Relaxed structures from a DFT study of the aqueous cleavage of the In-O bond of In(OH)2(H2O)-OSn(OH)3 (a cluster model of an oxide of In, Ga, Zn or Sn, such as IGZO or ITO) by F⁻; 3 further explicit waters

They can include metastable forms and fragments. Learned potentials proposed many of the starting structures.

The reactants' complex (1 F, 13 H, 1 In, 10 O and 1 Sn atoms, charge -1, singlet), relaxed in B3LYP-D4 in a continuum of water:
26
pbc="F F F"
O -1.467 1.389 -2.789
Sn 0.131 0.88 -1.616
O 0.254 2.797 -0.926
O 1.577 1.05 -3.062
O -1.141 0.452 0.085
In -0.666 -0.975 1.605
O -0.041 0.821 2.812
O -2.054 -1.536 2.997
O 1.849 0.429 -0.269
F 1.543 2.225 1.494
O -1.165 -2.504 -0.017
O -0.09 -1.159 -1.928
O 1.326 -1.536 1.368
H -1.778 0.613 -3.279
H 0.659 2.788 -0.034
H 1.154 1.217 -3.918
H 0.626 1.417 2.303
H -2.436 -2.39 2.74
H 1.852 1.151 0.44
H 1.729 -0.42 0.272
H -0.759 -2.056 -0.841
H 0.378 0.595 3.658
H -1.428 1.293 0.474
H 0.689 -1.533 -2.368
H -2.117 -2.579 -0.189
H 1.375 -2.428 0.99

The products' complex (1 F, 13 H, 1 In, 10 O and 1 Sn atoms, charge -1, singlet), relaxed in B3LYP-D4 in a continuum of water:
26
pbc="F F F"
O 2.432 2.192 -1.324
Sn 1.314 0.485 -1.594
O 2.792 -0.635 -2.472
O 0.538 1.12 -3.394
O -0.345 1.63 -0.614
In -1.763 -0.691 1.973
O -2.373 0.404 0.303
O 0.361 -0.324 2.362
O 1.845 -0.05 0.351
F -2.205 0.787 3.384
O -1.002 -2.194 0.48
O 0.043 -1.155 -1.593
O -2.66 -2.268 2.949
H 2.358 2.748 -2.115
H 3.592 -0.098 -2.581
H -0.163 1.771 -3.241
H -3.016 1.081 0.566
H 0.511 0.456 2.92
H 2.523 -0.743 0.342
H 0.963 -0.21 1.514
H -0.349 -2.809 0.848
H -1.17 1.122 -0.242
H -0.038 2.219 0.093
H -0.571 -1.121 -2.342
H -0.57 -1.77 -0.353
H -3.049 -1.949 3.777

An intermediate (1 F, 13 H, 1 In, 10 O and 1 Sn atoms, charge -1, singlet), relaxed in B3LYP-D4 in a continuum of water:
26
pbc="F F F"
O -1.759 2.51 -1.54
Sn -0.644 1.509 -0.145
O -1.272 -0.295 -1.312
O -0.072 3.131 0.963
O 0.416 0.153 1.132
In 1.344 -1.683 0.491
O 0.62 -2.045 -1.437
O 2.89 -2.528 1.541
O -2.219 1.096 1.119
F -0.266 -2.753 1.353
O -2.608 -1.586 0.701
O 1.094 1.499 -1.264
O 2.835 -0.259 -0.519
H -1.692 3.464 -1.376
H -0.506 -0.953 -1.484
H 0.733 3.52 0.588
H 1.306 -1.85 -2.094
H 2.535 -3.199 2.144
H -3.002 1.604 0.855
H -1.89 -0.823 -0.74
H -2.552 -0.66 1.042
H -1.775 -2.024 1.002
H -0.093 0.015 1.946
H 0.906 1.517 -2.215
H 2.225 0.481 -0.859
H 3.446 0.159 0.109

A reactant or product on its own (7 H, 1 In, 7 O and 1 Sn atoms, singlet), relaxed in B3LYP-D4 in a continuum of water:
16
pbc="F F F"
O 2.135 0.627 2.503
In 0.316 -0.018 1.835
O -1.032 -0.76 3.182
O 0.867 -1.789 0.595
O -0.501 1.229 0.406
Sn -0.664 0.874 -1.496
O 0.386 2.025 -2.724
O -2.467 1.193 -2.258
O -0.155 -1.062 -1.714
H 2.23 0.404 3.443
H -1.922 -0.691 2.802
H 0.567 -1.637 -0.353
H 1.827 -1.939 0.563
H 1.318 2.087 -2.452
H -3.153 0.721 -1.757
H 0.247 -1.264 -2.576
